Relaxed structures: Fm-3m Na2S(111) on Fm-3m Na2Te(111)

4 cells of Na2S(111) on 3 of Na2Te(111), with [1-10] along [1-21]; the film is strained by −3.4% and −3.4% in the plane and +2.3% along its normal. The learned potential PET-MAD placed the film on the substrate, for up to three pairs of terminations. DFT then relaxed up to 6 Å on each side of the interface, with the rest of the substrate held and the rest of the film rigid, and the same atoms of each slab alone.

The interface (70 Na, 20 S and 15 Te atoms), relaxed in r2SCAN+rVV10:
105
Lattice="0 8.8469 0 -7.6616 -4.4234 0 0 0 51.2" pbc="T T F"
Na -5.106 -2.946 6.709
Na -7.659 1.477 6.709
Na -2.552 1.477 6.709
Te -7.657 -1.472 7.578
Te -2.55 -1.472 7.578
Te -5.104 2.951 7.578
Na -7.655 -4.418 8.679
Na -5.101 0.006 8.679
Na -2.547 4.429 8.679
Na -5.112 2.946 10.741
Na -0.004 2.945 10.741
Na -2.558 7.369 10.741
Te -5.108 0 11.79
Te 0 0 11.79
Te -2.554 4.423 11.79
Na -5.108 -2.949 12.832
Na -2.554 1.475 12.832
Na 0 5.898 12.832
Na -5.108 0 14.918
Na 0 0 14.918
Na -2.554 4.423 14.918
Te -5.108 -2.949 15.96
Te -2.554 1.475 15.96
Te 0 5.898 15.96
Na -2.554 -1.475 17.003
Na -5.108 2.949 17.003
Na 0 2.949 17.003
Na -5.108 -2.949 19.088
Na -2.554 1.475 19.088
Na 0 5.898 19.088
Te -2.554 -1.474 20.131
Te -5.108 2.949 20.131
Te 0 2.949 20.131
Na -5.114 -0.019 21.177
Na -0.011 0.014 21.166
Na -2.535 4.421 21.168
Na -5.112 2.933 23.179
Na -7.654 -1.476 23.265
Na -2.556 7.357 23.267
Te -5.163 -0.053 24.303
Te -0.012 0.063 24.279
Te -2.485 4.382 24.283
Na -2.774 1.46 25.331
Na -7.529 1.695 25.382
Na -4.992 5.649 25.352
Na -5.168 -1.167 27.338
Na -0.916 0.573 27.33
Na -1.528 4.831 27.313
Na -5.076 2.886 27.351
S -3.608 0.797 28.242
S -7.637 2.658 28.219
S -4.009 5.214 28.232
S -7.64 -1.536 28.395
Na -2.528 7.309 29.202
Na -6.306 0.64 29.345
Na -6.427 5.067 29.341
Na -2.525 2.963 29.355
Na -3.756 0.692 31.117
Na -7.65 2.836 31.115
Na -3.848 5.136 31.116
Na -7.637 -1.537 31.171
S -6.333 0.671 32.138
S -2.54 2.916 32.142
S -6.38 5.076 32.138
S -2.53 7.31 32.099
Na -5.084 -1.536 33.127
Na -1.253 0.676 33.127
Na -5.084 2.888 33.127
Na -1.253 5.1 33.127
Na -6.36 0.675 34.977
Na -2.529 2.887 34.977
Na -6.36 5.098 34.977
Na -2.529 7.31 34.977
S -5.084 -1.536 35.965
S -1.253 0.676 35.965
S -5.084 2.887 35.965
S -1.253 5.099 35.965
Na -7.638 -1.536 36.951
Na -3.807 0.676 36.951
Na -7.638 2.888 36.951
Na -3.807 5.1 36.951
Na -5.083 -1.537 38.801
Na -1.252 0.675 38.801
Na -5.083 2.887 38.801
Na -1.252 5.098 38.801
S -7.638 -1.536 39.789
S -3.807 0.676 39.789
S -7.638 2.888 39.789
S -3.807 5.099 39.789
Na -6.363 0.675 40.771
Na -2.532 2.886 40.771
Na -6.363 5.098 40.771
Na -2.532 7.31 40.771
Na -7.629 -1.534 42.596
Na -3.798 0.677 42.596
Na -7.629 2.889 42.596
Na -3.798 5.101 42.596
S -6.352 0.678 43.62
S -2.521 2.889 43.62
S -6.352 5.101 43.62
S -2.521 7.313 43.62
Na -5.079 -1.535 44.549
Na -1.248 0.676 44.549
Na -5.079 2.888 44.549
Na -1.248 5.1 44.549

The strained slab of Fm-3m Na2S(111) alone (40 Na and 20 S atoms), relaxed in r2SCAN+rVV10:
60
Lattice="0 8.8469 0 -7.6616 -4.4234 0 0 0 30.24" pbc="T T F"
Na -1.248 0.671 6.546
Na -5.079 2.884 6.541
Na -1.253 5.093 6.546
Na -5.083 -1.537 6.554
S -7.635 -1.539 7.479
S -3.798 0.675 7.475
S -7.632 2.88 7.473
S -3.806 5.099 7.475
Na -6.358 0.669 8.489
Na -2.527 2.885 8.495
Na -6.36 5.096 8.494
Na -2.526 7.307 8.493
Na -7.637 -1.539 10.319
Na -3.808 0.672 10.315
Na -7.636 2.886 10.314
Na -3.805 5.097 10.314
S -6.359 0.674 11.304
S -2.529 2.886 11.305
S -6.357 5.096 11.305
S -2.527 7.31 11.302
Na -5.082 -1.538 12.277
Na -1.252 0.674 12.277
Na -5.082 2.885 12.277
Na -1.252 5.097 12.277
Na -6.359 0.672 14.127
Na -2.528 2.884 14.127
Na -6.359 5.096 14.127
Na -2.528 7.307 14.127
S -5.082 -1.538 15.115
S -1.251 0.673 15.115
S -5.082 2.885 15.115
S -1.251 5.097 15.115
Na -7.636 -1.538 16.101
Na -3.805 0.674 16.101
Na -7.636 2.885 16.101
Na -3.805 5.097 16.101
Na -5.082 -1.539 17.951
Na -1.251 0.672 17.951
Na -5.082 2.884 17.951
Na -1.251 5.096 17.951
S -7.636 -1.538 18.939
S -3.805 0.673 18.939
S -7.636 2.885 18.939
S -3.805 5.097 18.939
Na -6.361 0.672 19.921
Na -2.53 2.884 19.921
Na -6.361 5.096 19.921
Na -2.53 7.307 19.921
Na -7.627 -1.537 21.747
Na -3.796 0.675 21.747
Na -7.627 2.886 21.747
Na -3.796 5.098 21.747
S -6.35 0.675 22.77
S -2.519 2.887 22.77
S -6.35 5.098 22.77
S -2.519 7.31 22.77
Na -5.077 -1.538 23.699
Na -1.246 0.674 23.699
Na -5.077 2.886 23.699
Na -1.246 5.097 23.699
